Relaxed structures: amorphous Ge23Sb23Se29Te25

A learned potential made each cell by melting and quenching, and DFT then relaxed it at 0 K.

A cell of the glass, with its volume free (Ge24Sb24Se30Te26), relaxed in r2SCAN+rVV10:
104
Lattice="14.8616 0 0 0 14.8616 0 0 0 14.8616" pbc="T T T"
Ge 12.392 1.047 0.013
Te 8.376 7.783 0.025
Ge 6.598 14.72 0.3
Te 12.624 5.927 0.359
Sb 3.694 10.631 0.474
Te 3.518 13.435 0.701
Sb 7.769 11.305 1.156
Se 10.507 0.584 1.522
Te 7.002 2.267 1.518
Se 3.763 7.512 1.61
Se 13.594 2.306 1.719
Ge 2.362 5.609 1.664
Ge 10.984 9.052 1.748
Ge 0.838 1.26 1.807
Sb 7.252 5.916 1.788
Sb 9.556 4.188 2.1
Sb 0.892 13.468 2.123
Te 13.389 9.983 2.323
Ge 11.033 6.582 2.411
Ge 11.475 13.138 2.405
Se 7.13 13.458 2.408
Se 0.237 6.149 2.526
Se 3.541 3.938 2.824
Se 9.586 10.58 3.002
Se 5.598 10.083 3.401
Se 1.761 10.258 3.537
Ge 1.915 2.409 3.715
Se 13.428 13.769 3.888
Sb 3.03 13.473 4.076
Sb 3.707 8.508 4.169
Se 10.06 13.797 4.584
Se 3.602 1.065 4.729
Se 8.806 7.645 4.677
Te 12.315 6.667 4.763
Ge 14.823 5.803 4.85
Ge 11.989 0.623 5.013
Te 9.703 3.906 4.974
Sb 7.188 2.65 5.07
Sb 5.891 5.271 5.122
Sb 7.496 9.818 5.259
Te 0.185 3.277 5.512
Ge 12.308 9.892 5.663
Ge 1.358 10.974 5.812
Se 1.501 7.087 6.081
Se 1.265 13.298 6.101
Ge 11.308 12.384 6.171
Se 3.982 4.323 6.645
Sb 8.09 6.191 6.755
Se 3.316 10.18 6.854
Se 14.356 10.224 7.109
Te 6.218 8.378 7.391
Se 12.388 14.317 7.43
Sb 8.237 14.518 7.391
Se 11.077 8.843 7.599
Sb 4.342 12.566 7.635
Se 7.556 2.823 7.658
Te 9.161 11.822 7.654
Sb 4.973 2.268 8.011
Te 12.376 5.617 8.004
Ge 0.181 7.783 8.159
Ge 10.491 0.222 8.788
Te 2.022 1.212 8.946
Se 10.639 2.586 9.138
Sb 4.021 6.153 9.205
Sb 13.123 3.269 9.447
Se 2.25 8.714 9.447
Sb 6.241 11.293 9.351
Te 1.346 5.205 9.581
Sb 11.389 10.498 9.585
Ge 2.605 13.532 9.587
Te 6.445 14.188 9.638
Se 5.065 3.735 10.203
Te 0.217 12.645 10.284
Ge 12.267 6.664 10.373
Te 7.963 5.62 10.746
Te 13.473 8.892 10.943
Te 9.197 9.475 11.031
Te 10.55 13.709 10.991
Sb 2.612 2.826 11.26
Ge 10.029 7.047 11.317
Sb 4.207 10.597 11.417
Se 13.104 4.802 11.622
Sb 1.632 7.372 11.624
Se 7.717 1.725 11.779
Te 3.894 13.422 11.871
Te 4.416 6.964 11.989
Ge 9.826 0.794 12.564
Te 0.209 1.439 12.58
Ge 11.698 2.44 12.809
Ge 7.873 3.889 12.769
Sb 0.923 13.373 12.962
Te 4.101 1.587 13.483
Te 1.537 10.271 13.465
Se 5.677 10.583 13.597
Ge 10.556 6.814 13.753
Se 9.997 4.064 13.878
Te 1.49 4.806 14.196
Se 11.433 9.349 14.172
Se 9.501 12.226 14.283
Te 13.148 13.4 14.463
Ge 1.803 2.194 14.563
Ge 9.03 14.53 14.616
Sb 5.92 4.22 14.669
Sb 13.935 8.652 14.788

A cell of the glass, with its volume free (Ge22Sb22Se28Te24), relaxed in r2SCAN+rVV10:
96
Lattice="14.3747 0 0 0 14.3747 0 0 0 14.3747" pbc="T T T"
Te 1.635 3.401 0.1
Se 6.337 0.102 0.419
Ge 8.407 13.21 0.502
Te 12.13 3.415 0.876
Te 8.172 7.118 0.858
Sb 11.523 9.829 0.852
Se 3.064 14.193 0.862
Ge 0.36 7.578 1.124
Se 5.521 10.671 1.258
Se 14.09 9.935 1.406
Ge 3.227 10.415 1.361
Te 3.035 7.742 1.52
Te 13.336 13.821 1.608
Sb 11.122 5.898 1.841
Te 8.722 2.699 1.865
Ge 6.566 4.569 1.98
Ge 1.392 13.706 2.488
Ge 7.131 0.768 2.65
Se 4.483 3.191 2.685
Se 8.544 13.13 2.858
Ge 13.453 6.595 2.962
Se 10.634 8.827 3.185
Sb 12.64 2.636 3.618
Sb 2.116 11.403 3.673
Sb 11.866 12.556 3.864
Te 0.357 4.598 3.961
Se 7.188 9.877 4.1
Se 1.522 1.034 4.157
Ge 4.972 8.89 4.234
Se 4.384 12.656 4.221
Ge 5.515 1.829 4.319
Sb 3.357 5.566 4.308
Sb 13.017 8.929 4.25
Se 5.758 6.572 4.571
Te 10.893 4.366 5.006
Ge 3.622 0.45 5.119
Te 10.62 0.398 5.076
Se 1.897 7.732 5.458
Se 6.933 2.979 5.811
Te 13.785 12.429 5.958
Ge 8.145 9.322 6.157
Se 10.015 10.802 6.336
Se 8.819 7.03 6.452
Se 7.443 13.553 6.537
Se 12.672 7.792 6.645
Ge 3.793 8.905 6.584
Te 3.079 3.976 6.669
Ge 12.959 5.033 6.662
Ge 4.978 12.185 6.871
Ge 12.301 14.331 7.043
Se 2.562 10.902 7.195
Te 13.612 2.191 7.399
Sb 5.491 5.117 7.559
Te 3.595 0.161 7.697
Ge 1.3 6.645 7.824
Ge 10.643 7.484 7.915
Se 6.778 9.856 7.991
Sb 6.757 1.301 8.204
Sb 8.594 11.957 8.251
Se 9.279 2.091 8.706
Te 3.832 7.377 8.835
Se 11.054 13.47 8.858
Te 11.528 5.347 9.074
Sb 12.433 10.711 9.091
Sb 8.594 4.387 9.596
Te 0.257 8.764 9.563
Se 10.392 9.088 9.657
Ge 2.07 10.809 9.719
Sb 0.825 1.814 9.782
Se 0.523 12.883 9.842
Te 5.599 3.618 9.927
Te 1.197 4.581 10.315
Sb 3.998 13.701 10.715
Te 6.795 14.134 10.88
Te 5.439 10.322 11.067
Se 7.204 7.095 11.378
Te 12.979 1.353 11.589
Ge 3.01 9.09 11.679
Sb 9.773 12.584 11.836
Se 3.395 1.568 11.889
Te 12.157 11 11.989
Te 9.723 4.083 12.267
Sb 14.288 13.34 12.389
Sb 14.026 4.396 12.74
Sb 14.306 7.302 12.947
Ge 7.792 5.627 13.121
Sb 4.708 12.186 13.061
Sb 3.871 6.958 13.298
Sb 6.277 8.596 13.416
Ge 1.72 0.922 13.503
Ge 7.875 2.049 13.538
Se 2.34 10.923 13.464
Te 5.818 3.988 13.743
Sb 11.458 7.354 13.676
Se 8.438 11.182 13.659
Se 10.199 14.365 13.752

A cell of the glass, with its volume free (Ge24Sb24Se30Te26), relaxed in r2SCAN+rVV10:
104
Lattice="14.9303 0 0 0 14.9303 0 0 0 14.9303" pbc="T T T"
Se 11.178 5.909 0.317
Ge 1.288 1.952 0.677
Te 3.529 3.3 0.7
Ge 6.304 6 0.82
Se 1.977 14.614 0.835
Se 13.456 8.617 0.914
Sb 12.117 2.529 0.983
Ge 2.414 6.564 1.076
Se 7.926 3.967 1.206
Se 7.866 7.97 1.402
Sb 7.725 12.111 1.412
Se 0.174 5.412 1.514
Ge 14.2 10.796 1.496
Ge 12.046 14.85 1.767
Se 6.296 0.965 2.094
Sb 14.521 2.444 2.643
Sb 5.461 13.449 2.719
Se 9.94 14.491 2.745
Se 14.165 14.73 2.877
Sb 11.82 8.784 2.956
Se 4.892 9.925 2.984
Te 1.458 10.983 2.989
Ge 2.854 8.515 3.196
Te 12.377 11.557 3.178
Se 11.155 3.275 3.313
Ge 9.098 4.707 3.419
Ge 6.534 8.24 3.403
Te 5.378 5.938 3.456
Sb 8.968 11.437 4.253
Te 3.457 2.42 4.452
Ge 10.143 1.182 4.98
Se 7.913 2.92 4.983
Te 13.663 8.037 4.955
Ge 0.456 9.955 5.243
Te 6.867 13.179 5.157
Se 1.858 14.061 5.164
Te 8.12 8.935 5.349
Ge 4.196 14.916 5.35
Sb 0.776 2.187 5.583
Se 0.653 4.806 5.563
Te 12.77 14.426 5.895
Te 2.518 8.6 5.968
Sb 12.411 2.278 6.342
Sb 10.898 10.83 6.491
Se 10.587 5.191 6.592
Se 6.897 6.064 6.823
Ge 8.44 4.223 6.902
Se 14.631 11.43 6.996
Sb 4.621 3.611 7.105
Ge 1.426 13.094 7.255
Te 8.962 14.925 7.431
Sb 2.292 5.348 7.468
Ge 11.054 13.292 7.457
Te 4.095 0.924 8.049
Sb 5.737 9.263 8.069
Se 3.388 12.091 8.115
Ge 1.561 1.664 8.182
Se 13.35 6.355 8.328
Ge 9.632 10.261 8.723
Te 7.313 11.411 8.791
Se 0.421 14.563 8.859
Sb 11.233 5.04 9.131
Sb 1.951 10.033 9.1
Te 12.489 2.421 9.182
Sb 7.155 7.034 9.269
Te 8.164 3.398 9.394
Se 9.556 7.957 9.413
Sb 1.502 3.866 9.799
Se 11.733 13.271 9.771
Sb 9.67 0.957 10.025
Te 4.259 4.477 10.042
Se 13.195 9.951 10.107
Ge 13.41 7.606 10.321
Te 4.285 9.32 10.597
Ge 11.004 11.105 10.618
Te 7.288 14.331 10.892
Sb 5.519 1.691 11.042
Te 1.006 7.472 10.99
Te 1.261 11.801 11.308
Ge 4.033 12.237 11.318
Te 3.087 0.322 11.8
Se 12.229 6.387 11.989
Te 7.858 9.873 12.549
Ge 9.59 11.986 12.614
Se 9.963 2.888 12.782
Sb 0.206 9.563 12.846
Se 8.326 6.292 12.985
Se 11.568 14.583 13.045
Te 14.793 2.395 13.447
Se 6.252 2.664 13.368
Sb 10.445 7.766 13.429
Te 2.958 5.064 13.592
Sb 7.672 13.715 13.822
Sb 0.076 5.192 13.872
Te 4.11 12.009 14.082
Ge 3.795 14.613 14.22
Ge 9.403 4.634 14.309
Sb 9.715 0.85 14.504
Se 14.406 12.259 14.549
Ge 5.998 0.689 14.682
Te 2.229 8.998 14.72
Se 10.596 11.286 14.748
Sb 6.313 9.978 14.926
Ge 12.126 13.125 14.89

A cell of the glass, with its volume free (Ge22Sb22Se28Te24), relaxed in r2SCAN+rVV10:
96
Lattice="14.3972 0 0 0 14.3972 0 0 0 14.3972" pbc="T T T"
Te 5.363 9.799 0.218
Sb 11.37 11.307 0.162
Se 12.575 2.451 0.347
Ge 7.592 2.987 0.264
Ge 1.011 7.903 0.364
Ge 8.952 7.896 0.662
Ge 6.579 0.768 0.811
Se 10.249 5.784 0.835
Se 6.88 7.23 1.439
Ge 7.957 13.19 1.424
Ge 10.453 13.458 1.572
Sb 13.944 12.025 1.724
Se 9.945 9.599 1.994
Te 4.403 1.37 2.148
Sb 13.724 1.543 2.521
Sb 8.291 4.866 2.525
Se 3.496 6.354 2.635
Sb 11.894 7.269 2.635
Ge 1.31 7.321 2.784
Te 9.529 2.25 3.078
Se 6.825 12.063 3.141
Se 12.232 13.876 3.245
Se 14.006 5.699 3.283
Se 13.329 10.108 3.374
Te 3.176 10.553 3.389
Sb 11.936 3.338 3.951
Ge 6.436 0.076 4.064
Sb 2.388 13.498 4.087
Te 9.848 6.213 4.623
Sb 1.046 9.224 4.681
Sb 7.327 8.169 4.755
Te 1.952 2.203 4.876
Sb 10.273 11.308 5.021
Sb 3.863 5.492 5.071
Se 6.444 5.73 5.134
Ge 4.736 9.389 5.367
Se 4.617 13.487 5.494
Te 8.678 14.311 5.717
Se 5.776 2.5 5.863
Se 12.235 1.907 6.144
Te 11.247 8.809 6.101
Se 0.988 12.757 6.132
Se 3.315 7.681 6.387
Ge 0.079 2.601 6.619
Sb 7.913 11.691 6.724
Ge 3.956 1.309 6.96
Te 11.919 12.707 7.003
Se 14.351 4.867 7.346
Se 4.428 10.765 7.332
Ge 7.482 1.661 7.523
Te 7.964 8.528 7.537
Sb 11.799 4.633 7.89
Ge 12.247 10.243 8.02
Ge 2.164 13.859 8.059
Se 0.028 9.457 8.354
Se 0.339 1.215 8.54
Ge 9.752 12.441 8.576
Te 5.934 14.047 8.591
Sb 5.355 8.788 8.768
Ge 4.453 2.777 9.126
Se 9.762 0.249 9.457
Te 3.174 5.027 9.638
Te 11.566 6.892 9.64
Se 8.147 4.707 10.04
Te 12.037 2.941 10.177
Te 10.792 10.572 10.171
Ge 6.659 2.843 10.419
Te 0.689 12.619 10.498
Sb 1.213 3.09 10.587
Te 6.539 10.81 10.555
Se 3.224 1.388 10.795
Sb 7.565 0.295 10.939
Te 2.787 9.241 10.887
Sb 14.375 9.736 10.984
Sb 3.554 11.955 11.046
Se 0.271 6.703 11.181
Sb 10.723 4.981 11.579
Se 5.717 7.1 11.555
Ge 0.1 0.451 12.103
Ge 7.56 5.701 12.355
Te 12.187 13.532 12.445
Ge 6.654 9.056 12.486
Sb 2.374 6.49 12.828
Se 9.026 8.525 12.758
Te 9.386 2.149 12.852
Te 5.696 3.667 12.86
Ge 13.234 5.596 12.863
Se 5.339 14.28 13.266
Te 8.544 12.268 13.498
Sb 3.314 1.594 13.845
Te 0.999 4.18 13.789
Sb 3.658 11.984 14.009
Te 1.041 10.433 14.074
Ge 11.064 0.697 14.222
Se 1.299 14.295 14.16
Se 13.04 7.629 14.306

A cell of the glass, with its volume free (Ge24Sb24Se30Te26), relaxed in r2SCAN+rVV10:
104
Lattice="14.6185 0 0 0 14.6185 0 0 0 14.6185" pbc="T T T"
Se 7.357 5.865 0.142
Se 13.462 1.161 0.421
Te 2.728 13.901 0.438
Te 4.017 6.404 0.725
Sb 10.081 8.022 0.773
Ge 8.99 4.45 1.014
Se 12.49 8.977 1.008
Ge 0.462 2.758 1.053
Se 11.031 5.631 1.248
Te 5.434 2.292 1.265
Se 4.966 10.441 1.362
Se 14.312 4.975 1.562
Te 6.82 13.312 1.79
Sb 1.736 7.672 1.868
Sb 0.677 12.3 1.862
Ge 3.467 4.095 2.156
Sb 6.545 7.686 2.47
Ge 4.432 0.049 2.565
Sb 13.77 0.035 2.828
Ge 3.298 9.671 2.926
Te 10.926 13.318 2.875
Ge 8.629 0.299 3.004
Te 1.668 1.772 3.148
Se 8.558 10.603 3.319
Se 8.47 4.206 3.444
Te 11.739 2.699 3.715
Sb 9.24 8.147 3.651
Ge 0.06 5.081 3.912
Se 12.999 10.753 3.937
Ge 0.097 8.946 4.024
Te 2.361 11.888 4.048
Ge 6.495 5.562 4.082
Se 2.127 6.281 4.103
Ge 7.178 2.179 4.294
Se 4.787 3.941 4.405
Te 4.921 8.661 4.692
Te 12.932 6.948 4.775
Ge 7.18 11.111 5.305
Te 7.892 13.759 5.396
Sb 14.318 2.877 5.453
Sb 11.064 14.245 5.569
Sb 10.727 4.464 5.674
Ge 13.94 11.297 6.072
Te 13.972 13.9 6.127
Se 4.231 0.336 6.153
Ge 10.742 9.029 6.248
Te 9.115 2.213 6.524
Te 7.163 6.267 6.549
Te 1.143 9.331 6.611
Se 2.02 3.539 6.75
Sb 4.413 11.943 7.127
Sb 14.417 6.516 7.217
Se 8.814 10.445 7.213
Se 12.828 4.168 7.323
Ge 10.521 12.183 7.295
Sb 2.121 1.079 7.559
Sb 4.731 5.102 7.581
Ge 3.389 7.58 7.558
Se 12.363 10.661 7.843
Se 10.491 7.28 8.019
Ge 5.728 0.658 8.139
Te 5.318 9.343 8.366
Se 2.235 12.506 8.485
Sb 7.481 2.991 8.828
Se 6.077 12.938 8.84
Sb 12.722 7.73 9.219
Se 10.113 13.584 9.19
Se 12.855 1.553 9.447
Te 9.969 4.324 9.662
Te 3.69 1.415 9.922
Se 2.248 7.755 9.864
Se 0.949 4.436 10.106
Sb 12.733 13.604 10.107
Te 5.348 4.943 10.4
Ge 3.39 13.308 10.545
Sb 7.291 7.035 10.562
Ge 3.797 9.627 10.64
Se 7.713 1.224 10.759
Ge 10.962 2.149 11.123
Te 8.506 10.271 11.062
Sb 0.7 10.804 11.193
Ge 12.692 6.098 11.483
Sb 0.006 2.496 11.566
Te 12.548 10.38 11.677
Te 0.877 13.539 11.836
Sb 2.017 5.916 11.998
Sb 9.429 12.809 12.12
Sb 8.941 5.308 12.264
Se 10.793 7.336 12.295
Te 5.458 8.18 12.384
Se 12.514 3.792 12.542
Se 11.859 14.056 12.51
Ge 7.217 2.851 12.595
Se 5.591 11.956 12.763
Se 14.45 7.015 12.887
Ge 5.121 1.508 13.317
Ge 7.281 10.007 13.433
Te 1.927 9.789 13.596
Te 2.087 3.232 13.709
Sb 7.002 14.199 13.712
Ge 3.754 11.566 14.287
Te 9.288 2.138 14.438
Sb 12.393 11.291 14.359
Se 9.822 11.656 14.528
